Relaxed crystal structures

CsSc9Te12 (P-31m), relaxed in r2SCAN+rVV10:
{"group": "P-31m", "cell": {"a": 7.199, "c": 16.136}, "sites": [["Cs", "1b", 0, 0, 0.5], ["Sc", "1a", 0, 0, 0], ["Sc", "2c", "1/3", "2/3", 0], ["Sc", "2e", 0, 0, 0.2188], ["Sc", "4h", "1/3", "2/3", 0.2194], ["Te", "6k", 0.3334, 0, 0.1058], ["Te", "6k", 0.665, 0, 0.3145]]}

CsSc9Te12 (Cm), relaxed in r2SCAN+rVV10:
{"group": "Cm", "cell": {"a": 7.198, "b": 12.467, "c": 16.252, "beta": 98.48}, "sites": [["Cs", "2a", 0.1674, 0, 0.5017], ["Sc", "2a", -0.0002, 0, 0], ["Sc", "4b", 0.0001, 0.3332, -0.0001], ["Sc", "2a", 0.0731, 0, 0.2198], ["Sc", "4b", 0.0733, 0.3333, 0.2201], ["Sc", "2a", 0.9284, 0, 0.78], ["Sc", "4b", 0.9258, 0.3342, 0.7799], ["Te", "2a", 0.7019, 0, 0.1062], ["Te", "4b", 0.7021, 0.3334, 0.1062], ["Te", "2a", 0.298, 0, 0.8938], ["Te", "4b", 0.2979, 0.3333, 0.8936], ["Te", "2a", 0.4402, 0, 0.3157], ["Te", "4b", 0.4376, 0.3325, 0.3158], ["Te", "2a", 0.5646, 0, 0.6842], ["Te", "4b", 0.5599, 0.3318, 0.6842]]}

CsSc12Te15 (P-62m), relaxed in r2SCAN+rVV10:
{"group": "P-62m", "cell": {"a": 7.194, "c": 19.437}, "sites": [["Cs", "1b", 0, 0, 0.5], ["Sc", "6i", 0.6663, 0, 0.0878], ["Sc", "6i", 0.6684, 0, 0.2699], ["Te", "3f", 0.3331, 0, 0], ["Te", "2e", 0, 0, 0.1752], ["Te", "4h", "1/3", "2/3", 0.1755], ["Te", "6i", 0.3366, 0, 0.349]]}

CsSc6Zr3Te12 (P-62m), relaxed in r2SCAN+rVV10:
{"group": "P-62m", "cell": {"a": 6.982, "c": 16.592}, "sites": [["Cs", "1b", 0, 0, 0.5], ["Zr", "3f", 0.6663, 0, 0], ["Sc", "6i", 0.6684, 0, 0.2246], ["Te", "2e", 0, 0, 0.1094], ["Te", "4h", "1/3", "2/3", 0.1097], ["Te", "6i", 0.3369, 0, 0.3212]]}

CsSc18Te21 (P-62m), relaxed in r2SCAN+rVV10:
{"group": "P-62m", "cell": {"a": 7.184, "c": 26.288}, "sites": [["Cs", "1b", 0, 0, 0.5], ["Sc", "6i", 0.6666, 0, 0.0648], ["Sc", "6i", 0.6665, 0, 0.1955], ["Sc", "6i", 0.6684, 0, 0.33], ["Te", "1a", 0, 0, 0], ["Te", "2c", "1/3", "2/3", 0], ["Te", "6i", 0.3332, 0, 0.1297], ["Te", "2e", 0, 0, 0.2597], ["Te", "4h", "1/3", "2/3", 0.2599], ["Te", "6i", 0.3366, 0, 0.3884]]}

CsSc12Ga6Te12 (P-62m), relaxed in r2SCAN+rVV10:
{"group": "P-62m", "cell": {"a": 7.102, "c": 20.121}, "sites": [["Cs", "1b", 0, 0, 0.5], ["Sc", "6i", 0.6663, 0, 0.091], ["Sc", "6i", 0.6683, 0, 0.2753], ["Ga", "3f", 0.3333, 0, 0], ["Ga", "1a", 0, 0, 0], ["Ga", "2c", "1/3", "2/3", 0], ["Te", "2e", 0, 0, 0.1829], ["Te", "4h", "1/3", "2/3", 0.1831], ["Te", "6i", 0.3366, 0, 0.3532]]}

CsCu3Sc12Ge3Te12 (P-62m), relaxed in r2SCAN:
{"group": "P-62m", "cell": {"a": 7.148, "c": 19.928}, "sites": [["Cs", "1b", 0, 0, 0.5], ["Sc", "6i", 0.6665, 0, 0.0833], ["Sc", "6i", 0.6678, 0, 0.268], ["Ge", "3f", 0.3333, 0, 0], ["Cu", "1a", 0, 0, 0], ["Cu", "2c", "1/3", "2/3", 0], ["Te", "2e", 0, 0, 0.1747], ["Te", "4h", "1/3", "2/3", 0.1749], ["Te", "6i", 0.3355, 0, 0.3464]]}

CsNi3Sc12Ge3Te12 (P-62m), relaxed in r2SCAN:
{"group": "P-62m", "cell": {"a": 7.087, "c": 20.069}, "sites": [["Cs", "1b", 0, 0, 0.5], ["Sc", "6i", 0.6664, 0, 0.0792], ["Sc", "6i", 0.6678, 0, 0.2682], ["Ge", "3f", 0.3333, 0, 0], ["Ni", "1a", 0, 0, 0], ["Ni", "2c", "1/3", "2/3", 0], ["Te", "2e", 0, 0, 0.1746], ["Te", "4h", "1/3", "2/3", 0.1748], ["Te", "6i", 0.3355, 0, 0.3471]]}

CsNi4Sc16Ge4Te16 (P-6m2), relaxed in r2SCAN+rVV10:
{"group": "P-6m2", "cell": {"a": 8.148, "c": 19.786}, "sites": [["Cs", "1b", 0, 0, 0.5], ["Ni", "1a", 0, 0, 0], ["Ni", "3j", 0.5, 0.5, 0], ["Ge", "1e", "2/3", "1/3", 0], ["Ge", "3j", 0.1667, 0.8333, 0], ["Sc", "2h", "1/3", "2/3", 0.0801], ["Sc", "6n", 0.8335, 0.1665, 0.0802], ["Te", "2g", 0, 0, 0.1767], ["Te", "6n", 0.5002, 0.4998, 0.1762], ["Sc", "2h", "1/3", "2/3", 0.2702], ["Sc", "6n", 0.8325, 0.1675, 0.2719], ["Te", "2i", "2/3", "1/3", 0.3524], ["Te", "6n", 0.1683, 0.8317, 0.3508]]}

KNi4Sc16Ge4Te16 (P-6m2), relaxed in r2SCAN+rVV10:
{"group": "P-6m2", "cell": {"a": 8.148, "c": 18.817}, "sites": [["K", "1b", 0, 0, 0.5], ["Ni", "1a", 0, 0, 0], ["Ni", "3j", 0.5, 0.5, 0], ["Ge", "1e", "2/3", "1/3", 0], ["Ge", "3j", 0.1667, 0.8333, 0], ["Sc", "2h", "1/3", "2/3", 0.0842], ["Sc", "6n", 0.8336, 0.1664, 0.0843], ["Te", "2g", 0, 0, 0.1858], ["Te", "6n", 0.5003, 0.4997, 0.1852], ["Sc", "2h", "1/3", "2/3", 0.2838], ["Sc", "6n", 0.8323, 0.1677, 0.2859], ["Te", "2i", "2/3", "1/3", 0.3706], ["Te", "6n", 0.1689, 0.8311, 0.3687]]}

KNi4Sc16Ge4Te16 (P2/m), relaxed in r2SCAN+rVV10:
{"group": "P2/m", "cell": {"a": 7.051, "b": 4.079, "c": 36.154, "beta": 90.18}, "sites": [["K", "1c", 0, 0, 0.5], ["Te", "2m", 0.334, 0, 0.0456], ["Te", "2n", 0.8339, 0.5, 0.0455], ["Sc", "2m", 0.0007, 0, 0.0883], ["Sc", "2n", 0.5014, 0.5, 0.0884], ["Te", "2m", 0.6687, 0, 0.1415], ["Te", "2n", 0.1684, 0.5, 0.1413], ["Sc", "2m", 0.0047, 0, 0.1935], ["Sc", "2n", 0.501, 0.5, 0.1935], ["Ge", "2m", 0.3367, 0, 0.2366], ["Ge", "2n", 0.8375, 0.5, 0.2363], ["Ni", "2m", 0.6707, 0, 0.2411], ["Ni", "2n", 0.1709, 0.5, 0.243], ["Sc", "2m", 0.0014, 0, 0.2813], ["Sc", "2n", 0.5074, 0.5, 0.2813], ["Te", "2m", 0.6714, 0, 0.3344], ["Te", "2n", 0.1721, 0.5, 0.3333], ["Sc", "2m", 0.0102, 0, 0.3844], ["Sc", "2n", 0.5018, 0.5, 0.3851], ["Te", "2m", 0.3421, 0, 0.4299], ["Te", "2n", 0.8385, 0.5, 0.4288]]}
